Relaxed structures from a DFT study of Pt on Ti's site at the I2 stacking fault on (0001) in Ti (P63/mmc)

They can include metastable forms and reference structures, such as a clean host or a free molecule. Learned potentials proposed many of the starting structures, and made any amorphous part.

A guest at one site (PtTi119, net moment 0.2 μB), relaxed in r2SCAN:
120
Lattice="8.8077 -5.0851 0 0 10.1703 0 -1.468 -0.8475 23.2781" pbc="T T T"
Ti 5.881 -3.396 2.277
Ti 1.474 -0.852 2.279
Ti 7.328 -0.854 2.291
Ti 4.404 -0.835 2.292
Ti 0 1.703 2.279
Ti 2.926 1.689 2.276
Ti 5.882 1.688 2.291
Ti 1.479 4.232 2.292
Ti 7.332 4.233 2.28
Ti 4.403 4.25 2.291
Ti -0.001 6.791 2.277
Ti 2.924 6.773 2.291
Ti 4.398 -2.541 4.584
Ti 7.346 -2.546 4.606
Ti -0.001 -0.001 4.627
Ti 2.929 -0.004 4.607
Ti 5.871 -0.001 4.627
Ti 1.461 2.539 4.607
Ti 4.407 2.545 4.583
Ti 7.338 2.55 4.606
Ti -0.001 5.079 4.584
Ti 2.935 5.085 4.627
Ti 5.877 5.08 4.606
Ti 1.468 7.634 4.606
Ti 5.82 -3.362 6.895
Ti 4.382 -0.86 6.946
Ti 7.359 -0.86 6.946
Ti 1.419 -0.82 6.931
Ti -0.001 1.639 6.931
Ti 2.986 1.724 6.895
Ti 5.871 1.718 6.945
Ti 1.446 4.225 6.946
Ti 4.424 4.225 6.945
Ti 7.386 4.265 6.932
Ti -0.001 6.721 6.895
Ti 2.935 6.803 6.946
Ti 7.334 -2.542 9.242
Ti 2.937 0.002 9.244
Ti 1.47 2.542 9.244
Ti 7.339 2.538 9.243
Ti 5.868 5.087 9.243
Ti 1.466 7.622 9.242
Ti 4.399 -2.541 9.288
Pt -0.001 0 9.295
Ti 5.871 -0.001 9.26
Ti 4.405 2.543 9.287
Ti -0.001 5.08 9.288
Ti 2.935 5.084 9.26
Ti 7.345 -4.24 11.6
Ti 5.924 -1.712 11.595
Ti 1.468 0.848 11.601
Ti 4.363 0.814 11.596
Ti 7.332 0.901 11.595
Ti 2.887 3.372 11.596
Ti 4.446 5.9 11.595
Ti 1.479 5.987 11.595
Ti 0.001 8.481 11.6
Ti 2.998 -1.729 11.652
Ti 5.812 3.356 11.652
Ti 0.001 3.461 11.652
Ti 5.885 -3.396 13.924
Ti 1.465 -0.844 13.895
Ti 0.002 1.691 13.895
Ti 2.924 1.688 13.926
Ti 7.344 4.24 13.896
Ti 0.002 6.795 13.924
Ti 4.415 -0.85 13.958
Ti 7.338 -0.838 13.96
Ti 5.866 1.689 13.958
Ti 1.472 4.249 13.958
Ti 4.395 4.235 13.958
Ti 2.943 6.774 13.96
Ti 7.343 -4.236 16.274
Ti 2.929 -1.687 16.283
Ti 5.868 -1.698 16.277
Ti 1.463 0.845 16.274
Ti 4.407 0.849 16.277
Ti 7.343 0.85 16.275
Ti 0.004 3.38 16.283
Ti 2.939 3.392 16.277
Ti 5.878 3.394 16.284
Ti 1.464 5.93 16.277
Ti 4.407 5.935 16.275
Ti 0.003 8.478 16.274
Ti 5.873 -3.391 18.591
Ti 1.467 -0.846 18.59
Ti 4.404 -0.848 18.597
Ti 7.341 -0.849 18.589
Ti 0.001 1.694 18.59
Ti 2.934 1.694 18.584
Ti 5.872 1.696 18.595
Ti 1.468 4.238 18.597
Ti 4.404 4.237 18.595
Ti 7.342 4.239 18.584
Ti 0 6.782 18.591
Ti 2.935 6.782 18.589
Ti 7.339 -4.243 20.917
Ti 2.936 -1.701 20.921
Ti 5.877 -1.692 20.919
Ti 7.34 0.841 20.915
Ti 1.474 0.851 20.915
Ti 4.398 0.85 20.919
Ti -0.005 3.393 20.921
Ti 2.936 3.384 20.919
Ti 5.878 3.394 20.92
Ti 1.473 5.935 20.919
Ti 4.398 5.936 20.915
Ti -0.005 8.478 20.917
Ti 5.871 -3.39 23.233
Ti 1.468 -0.847 23.234
Ti 4.404 -0.848 23.24
Ti 7.339 -0.849 23.245
Ti 0.001 1.695 23.234
Ti 2.937 1.695 23.245
Ti 5.871 1.695 23.233
Ti 1.468 4.238 23.24
Ti 4.403 4.237 23.233
Ti 7.34 4.238 23.248
Ti 0 6.779 23.233
Ti 2.934 6.78 23.245

A guest at one site (PtTi119), relaxed in r2SCAN:
120
Lattice="8.8077 -5.0851 0 0 10.1703 0 -1.468 -0.8475 23.2781" pbc="T T T"
Ti 5.873 -3.39 2.305
Ti 1.481 -0.842 2.294
Ti 4.392 -0.842 2.294
Ti 7.344 -0.849 2.272
Ti 0.011 1.703 2.294
Ti 2.936 1.695 2.343
Ti 5.862 1.703 2.293
Ti 1.467 4.224 2.294
Ti 4.406 4.225 2.293
Ti 7.337 4.236 2.271
Ti 0.001 6.781 2.305
Ti 2.936 6.785 2.272
Ti 4.4 -2.532 4.603
Ti 7.351 -2.545 4.604
Ti -0.052 -0.03 4.57
Ti 2.935 0.044 4.648
Ti 5.923 -0.03 4.57
Ti 1.506 2.52 4.648
Ti 4.366 2.521 4.646
Ti 7.328 2.54 4.603
Ti 0.008 5.076 4.603
Ti 2.936 5.144 4.57
Ti 5.863 5.076 4.603
Ti 1.471 7.639 4.604
Ti 5.87 -3.391 6.931
Ti 7.399 -0.882 6.941
Ti 1.395 -0.814 6.911
Ti 4.475 -0.816 6.911
Ti -0.007 1.615 6.911
Ti 5.875 1.615 6.911
Ti 7.279 4.202 6.94
Ti 1.531 4.283 6.911
Ti 4.336 4.28 6.911
Ti -0.002 6.779 6.931
Ti 2.935 6.848 6.941
Pt 2.935 1.695 6.976
Ti 2.934 -0.005 9.204
Ti 1.463 2.543 9.204
Ti 4.408 2.545 9.206
Ti 7.364 -2.577 9.263
Ti 4.419 -2.503 9.264
Ti -0.067 -0.038 9.279
Ti 5.936 -0.039 9.28
Ti 7.31 2.508 9.263
Ti 0.042 5.078 9.264
Ti 5.827 5.077 9.263
Ti 2.934 5.16 9.28
Ti 1.45 7.666 9.263
Ti 1.474 0.851 11.543
Ti 4.398 0.85 11.543
Ti 2.936 3.384 11.543
Ti 7.331 -4.239 11.628
Ti 2.936 -1.673 11.574
Ti 5.877 -1.702 11.631
Ti 7.348 0.847 11.63
Ti 0.019 3.379 11.574
Ti 5.852 3.379 11.576
Ti 1.465 5.94 11.631
Ti 4.408 5.94 11.63
Ti -0.005 8.468 11.628
Ti 1.469 -0.84 13.936
Ti 4.402 -0.838 13.936
Ti 0.007 1.692 13.936
Ti 2.938 1.696 13.916
Ti 5.865 1.69 13.937
Ti 1.475 4.231 13.936
Ti 4.396 4.234 13.937
Ti 5.873 -3.392 13.966
Ti 7.356 -0.854 13.952
Ti 7.328 4.231 13.951
Ti -0.001 6.782 13.966
Ti 2.938 6.797 13.952
Ti 7.344 -4.237 16.281
Ti 2.936 -1.693 16.273
Ti 5.87 -1.691 16.279
Ti 1.472 0.85 16.266
Ti 7.336 0.848 16.283
Ti 4.401 0.85 16.269
Ti 0.002 3.39 16.273
Ti 2.937 3.386 16.269
Ti 5.871 3.39 16.27
Ti 1.471 5.929 16.279
Ti 4.402 5.929 16.283
Ti 0.003 8.479 16.281
Ti 5.872 -3.387 18.599
Ti 1.469 -0.842 18.593
Ti 4.407 -0.847 18.591
Ti 7.339 -0.85 18.597
Ti 0.005 1.693 18.593
Ti 2.934 1.694 18.592
Ti 5.871 1.697 18.594
Ti 1.47 4.24 18.591
Ti 4.405 4.236 18.594
Ti 7.337 4.236 18.594
Ti 0.003 6.779 18.599
Ti 2.934 6.781 18.597
Ti 7.342 -4.236 20.92
Ti 2.935 -1.694 20.918
Ti 5.871 -1.694 20.925
Ti 1.469 0.848 20.929
Ti 4.403 0.849 20.919
Ti 7.34 0.848 20.925
Ti 0.001 3.389 20.918
Ti 2.937 3.388 20.919
Ti 5.873 3.391 20.923
Ti 1.468 5.932 20.925
Ti 4.404 5.932 20.925
Ti 0.002 8.477 20.92
Ti 2.943 -3.384 23.243
Ti 5.874 -3.399 23.243
Ti -1.462 -0.844 23.236
Ti 1.469 -0.847 23.245
Ti 4.399 -0.844 23.236
Ti 0.001 1.695 23.245
Ti 2.936 1.695 23.246
Ti 5.87 1.687 23.242
Ti -1.459 4.24 23.243
Ti 1.469 4.231 23.236
Ti 4.396 4.24 23.242
Ti -0.006 6.787 23.243

A guest at one site (PtTi119), relaxed in r2SCAN:
120
Lattice="8.8077 -5.0851 0 0 10.1703 0 -1.468 -0.8475 23.2781" pbc="T T T"
Ti 0.001 0 0.03
Ti 5.827 -3.364 2.255
Ti 7.335 -0.871 2.288
Ti 1.439 -0.831 2.312
Ti 4.386 -0.832 2.289
Ti 0 1.662 2.312
Ti 2.98 1.721 2.256
Ti 5.895 1.703 2.289
Ti 1.473 4.215 2.289
Ti 4.422 4.254 2.289
Ti 7.369 4.254 2.311
Ti 0 6.729 2.255
Ti 2.913 6.787 2.288
Ti 7.278 -2.58 4.596
Ti 4.354 -2.514 4.591
Pt 0 0 4.607
Ti 5.872 0 4.598
Ti 2.934 0.072 4.597
Ti 1.529 2.505 4.597
Ti 7.403 2.509 4.597
Ti 4.454 2.571 4.592
Ti -0.001 5.028 4.591
Ti 2.936 5.085 4.598
Ti 5.875 5.157 4.597
Ti 1.405 7.592 4.596
Ti 5.822 -3.363 6.944
Ti 7.342 -0.866 6.916
Ti 1.437 -0.83 6.89
Ti 4.386 -0.842 6.916
Ti 0 1.659 6.89
Ti 2.985 1.723 6.944
Ti 5.885 1.706 6.916
Ti 1.464 4.22 6.916
Ti 4.42 4.243 6.916
Ti 7.369 4.254 6.892
Ti -0.001 6.723 6.944
Ti 2.921 6.791 6.916
Ti 0 0 9.19
Ti 5.87 -0.001 9.236
Ti 2.934 5.084 9.236
Ti 4.399 -2.542 9.27
Ti 7.35 -2.548 9.257
Ti 2.925 -0.008 9.257
Ti 1.456 2.537 9.257
Ti 4.406 2.544 9.27
Ti 7.338 2.554 9.257
Ti -0.002 5.081 9.27
Ti 5.88 5.078 9.257
Ti 1.468 7.639 9.257
Ti 7.34 -4.238 11.602
Ti 2.936 -1.694 11.614
Ti 5.874 -1.691 11.604
Ti 1.469 0.848 11.601
Ti 4.407 0.846 11.605
Ti 7.338 0.847 11.603
Ti 0.001 3.389 11.614
Ti 2.936 3.393 11.605
Ti 5.873 3.391 11.615
Ti 1.473 5.933 11.604
Ti 4.402 5.931 11.603
Ti 0 8.476 11.602
Ti 5.874 -3.391 13.942
Ti 1.468 -0.846 13.945
Ti 4.406 -0.847 13.949
Ti 7.34 -0.847 13.947
Ti 0.001 1.694 13.945
Ti 2.935 1.695 13.942
Ti 5.872 1.694 13.947
Ti 1.469 4.239 13.949
Ti 4.403 4.238 13.947
Ti 7.342 4.239 13.945
Ti 0.001 6.782 13.942
Ti 2.937 6.78 13.947
Ti 7.34 -4.237 16.281
Ti 2.936 -1.694 16.282
Ti 5.872 -1.696 16.281
Ti 1.468 0.848 16.279
Ti 4.404 0.848 16.281
Ti 7.34 0.848 16.278
Ti 0.001 3.39 16.282
Ti 2.936 3.39 16.281
Ti 5.873 3.391 16.283
Ti 1.467 5.933 16.281
Ti 4.405 5.933 16.278
Ti 0.001 8.475 16.281
Ti 5.872 -3.391 18.596
Ti 1.468 -0.847 18.597
Ti 4.404 -0.847 18.602
Ti 7.34 -0.848 18.595
Ti 0 1.695 18.597
Ti 2.936 1.695 18.596
Ti 5.871 1.695 18.596
Ti 1.468 4.238 18.602
Ti 4.404 4.237 18.596
Ti 7.339 4.237 18.602
Ti 0 6.781 18.596
Ti 2.936 6.781 18.595
Ti 7.34 -4.243 20.924
Ti 2.935 -1.693 20.926
Ti 5.871 -1.697 20.926
Ti 1.469 0.848 20.918
Ti 4.406 0.847 20.926
Ti 7.339 0.847 20.916
Ti 0.001 3.389 20.926
Ti 2.937 3.392 20.926
Ti 5.876 3.393 20.924
Ti 1.466 5.933 20.926
Ti 4.403 5.933 20.916
Ti -0.004 8.478 20.924
Ti 5.883 -3.396 23.241
Ti 1.457 -0.854 23.242
Ti 7.34 -0.852 23.234
Ti -0.011 1.689 23.242
Ti 2.94 1.698 23.235
Ti 5.872 1.708 23.241
Ti 4.415 4.231 23.241
Ti 0 6.793 23.241
Ti 2.932 6.782 23.234
Ti 4.404 -0.847 23.256
Ti 1.468 4.238 23.256

A guest at one site (PtTi119), relaxed in r2SCAN:
120
Lattice="8.8077 -5.0851 0 0 10.1703 0 -1.468 -0.8475 23.2781" pbc="T T T"
Ti 5.871 -3.39 2.281
Ti 7.386 -0.874 2.279
Ti 1.409 -0.807 2.28
Ti 4.463 -0.808 2.28
Ti 0.005 1.624 2.28
Ti 5.865 1.624 2.28
Pt 2.936 1.695 2.28
Ti 7.292 4.21 2.278
Ti 1.531 4.269 2.28
Ti 4.338 4.267 2.28
Ti -0.001 6.78 2.281
Ti 2.936 6.834 2.279
Ti 7.357 -2.556 4.586
Ti 4.405 -2.521 4.586
Ti -0.048 -0.027 4.616
Ti 2.935 0.032 4.564
Ti 5.917 -0.027 4.616
Ti 1.495 2.526 4.564
Ti 4.375 2.526 4.566
Ti 7.321 2.529 4.586
Ti 0.019 5.075 4.586
Ti 2.935 5.138 4.616
Ti 5.85 5.075 4.586
Ti 1.465 7.649 4.586
Ti 5.871 -3.391 6.905
Ti 1.477 -0.842 6.917
Ti 4.392 -0.842 6.918
Ti 7.342 -0.85 6.926
Ti 0.009 1.701 6.917
Ti 2.934 1.694 6.851
Ti 5.861 1.7 6.918
Ti 1.466 4.224 6.918
Ti 4.403 4.226 6.918
Ti 7.334 4.234 6.925
Ti -0.001 6.78 6.905
Ti 2.935 6.783 6.926
Ti 4.406 -2.544 9.256
Ti 7.337 -2.544 9.255
Ti -0.003 -0.002 9.264
Ti 2.935 -0.001 9.26
Ti 5.874 -0.002 9.265
Ti 1.466 2.542 9.26
Ti 4.404 2.543 9.259
Ti 7.341 2.54 9.256
Ti -0.001 5.088 9.256
Ti 2.935 5.088 9.265
Ti 5.87 5.087 9.256
Ti 1.465 7.626 9.255
Ti 7.341 -4.237 11.608
Ti 2.936 -1.693 11.606
Ti 5.872 -1.695 11.608
Ti 1.47 0.848 11.607
Ti 4.405 0.849 11.607
Ti 7.34 0.848 11.61
Ti 0.002 3.389 11.606
Ti 2.937 3.39 11.607
Ti 5.871 3.39 11.606
Ti 1.468 5.932 11.608
Ti 4.405 5.933 11.61
Ti 0.001 8.476 11.608
Ti 1.469 -0.848 13.949
Ti 4.404 -0.848 13.946
Ti 0.001 1.696 13.949
Ti 2.937 1.696 13.949
Ti 5.873 1.696 13.95
Ti 1.468 4.238 13.946
Ti 4.405 4.238 13.95
Ti 7.341 4.238 13.947
Ti 5.873 -3.39 13.951
Ti 7.341 -0.847 13.95
Ti 0.001 6.781 13.951
Ti 2.937 6.781 13.95
Ti 7.341 -4.237 16.283
Ti 2.936 -1.695 16.283
Ti 5.873 -1.694 16.282
Ti 1.469 0.848 16.288
Ti 4.405 0.849 16.283
Ti 7.341 0.848 16.289
Ti 0.001 3.39 16.283
Ti 2.937 3.39 16.283
Ti 5.873 3.391 16.282
Ti 1.469 5.933 16.282
Ti 4.405 5.933 16.289
Ti 0.001 8.476 16.283
Ti 5.873 -3.392 18.603
Ti 1.468 -0.843 18.6
Ti 4.405 -0.848 18.593
Ti 7.342 -0.847 18.603
Ti 0.004 1.693 18.6
Ti 2.933 1.693 18.6
Ti 5.872 1.694 18.602
Ti 1.468 4.239 18.593
Ti 4.403 4.238 18.602
Ti 7.339 4.237 18.594
Ti -0.001 6.782 18.603
Ti 2.937 6.782 18.603
Ti 7.35 -4.231 20.925
Ti 2.925 -1.689 20.924
Ti 5.877 -1.697 20.919
Ti 7.34 0.848 20.941
Ti 4.395 0.854 20.924
Ti 0 3.378 20.924
Ti 2.937 3.379 20.924
Ti 5.868 3.388 20.919
Ti 1.468 5.938 20.919
Ti 4.405 5.933 20.941
Ti 0.011 8.481 20.925
Ti 1.468 0.847 20.988
Ti 2.94 -3.365 23.244
Ti 5.891 -3.406 23.244
Ti 4.448 -0.873 23.21
Ti 5.852 1.679 23.244
Ti -1.445 4.229 23.244
Ti 4.38 4.229 23.244
Ti 7.295 4.212 23.211
Ti 1.468 4.288 23.21
Ti -0.004 6.805 23.244
Ti 1.467 -0.814 23.265
Ti 0.028 1.678 23.265
Ti 2.907 1.679 23.264

A guest at one site (PtTi119), relaxed in r2SCAN:
120
Lattice="8.8077 -5.0851 0 0 10.1703 0 -1.468 -0.8475 23.2781" pbc="T T T"
Ti 5.827 -3.364 2.303
Ti 7.337 -0.871 2.271
Ti 1.441 -0.831 2.251
Ti 4.385 -0.833 2.271
Ti 0.001 1.664 2.251
Ti 2.981 1.721 2.303
Ti 5.894 1.704 2.271
Ti 1.471 4.214 2.271
Ti 4.423 4.253 2.271
Ti 7.367 4.253 2.252
Ti 0 6.729 2.303
Ti 2.914 6.789 2.271
Ti 0 0 4.523
Ti 4.398 -2.54 4.594
Ti 7.349 -2.548 4.587
Ti 2.926 -0.006 4.586
Ti 5.871 -0.001 4.572
Ti 1.458 2.537 4.586
Ti 4.408 2.545 4.594
Ti 7.338 2.552 4.587
Ti -0.001 5.079 4.594
Ti 2.935 5.085 4.572
Ti 5.88 5.079 4.587
Ti 1.468 7.638 4.587
Ti 5.87 -3.39 6.927
Ti 1.465 -0.847 6.92
Ti 4.403 -0.847 6.918
Ti 7.338 -0.848 6.919
Ti -0.001 1.692 6.92
Ti 2.936 1.695 6.926
Ti 5.872 1.694 6.919
Ti 1.468 4.236 6.918
Ti 4.403 4.238 6.919
Ti 7.342 4.239 6.92
Ti 0 6.778 6.927
Ti 2.934 6.779 6.919
Ti 4.404 -2.543 9.263
Ti 7.339 -2.543 9.261
Ti -0.002 -0.001 9.252
Ti 2.935 0 9.261
Ti 5.871 -0.001 9.256
Ti 1.467 2.542 9.261
Ti 4.401 2.541 9.263
Ti 7.339 2.542 9.26
Ti 0 5.086 9.263
Ti 2.934 5.085 9.256
Ti 5.871 5.084 9.26
Ti 1.467 7.628 9.261
Ti 7.341 -4.238 11.611
Ti 2.938 -1.695 11.614
Ti 5.873 -1.693 11.613
Ti 1.468 0.847 11.608
Ti 4.404 0.847 11.612
Ti 7.34 0.848 11.608
Ti 0.001 3.392 11.614
Ti 2.936 3.391 11.612
Ti 5.873 3.391 11.613
Ti 1.47 5.932 11.613
Ti 4.404 5.933 11.608
Ti 0 8.476 11.611
Ti 5.873 -3.391 13.95
Ti 1.467 -0.847 13.951
Ti 4.405 -0.847 13.957
Ti 7.341 -0.846 13.951
Ti 0 1.694 13.951
Ti 2.936 1.695 13.951
Ti 5.872 1.696 13.951
Ti 1.469 4.238 13.957
Ti 4.405 4.238 13.951
Ti 7.34 4.238 13.956
Ti 0 6.782 13.95
Ti 2.938 6.78 13.951
Ti 7.34 -4.242 16.288
Ti 2.936 -1.693 16.289
Ti 5.871 -1.697 16.288
Ti 1.469 0.848 16.28
Ti 4.406 0.847 16.289
Ti 7.34 0.847 16.279
Ti 0.002 3.389 16.289
Ti 2.937 3.392 16.289
Ti 5.876 3.393 16.287
Ti 1.466 5.933 16.288
Ti 4.404 5.933 16.279
Ti -0.004 8.478 16.288
Ti 5.882 -3.396 18.6
Ti 1.458 -0.853 18.601
Ti 7.34 -0.852 18.594
Ti 4.404 -0.847 18.617
Ti -0.01 1.689 18.601
Ti 2.94 1.698 18.594
Ti 5.872 1.707 18.6
Ti 1.468 4.238 18.617
Ti 4.415 4.232 18.6
Ti 0 6.792 18.6
Ti 2.932 6.782 18.594
Ti 7.341 4.238 18.665
Ti 7.34 -4.272 20.949
Ti 2.917 -1.681 20.927
Ti 5.869 -1.719 20.927
Ti 7.34 0.796 20.894
Ti 1.513 0.874 20.894
Ti 4.426 0.857 20.927
Ti 0.003 3.367 20.927
Ti 2.955 3.404 20.927
Ti 5.901 3.407 20.947
Ti 1.446 5.942 20.927
Ti 4.359 5.959 20.894
Ti -0.029 8.492 20.949
Ti 5.814 -3.431 23.234
Ti 7.339 -0.9 23.235
Ti 1.461 -0.777 23.234
Ti 4.404 -0.847 23.235
Ti 0.057 1.654 23.234
Ti 2.982 1.722 23.235
Ti 5.937 1.667 23.234
Ti 1.468 4.238 23.235
Pt 7.34 4.238 23.242
Ti 4.412 4.308 23.234
Ti -0.064 6.751 23.234
Ti 2.89 6.806 23.235
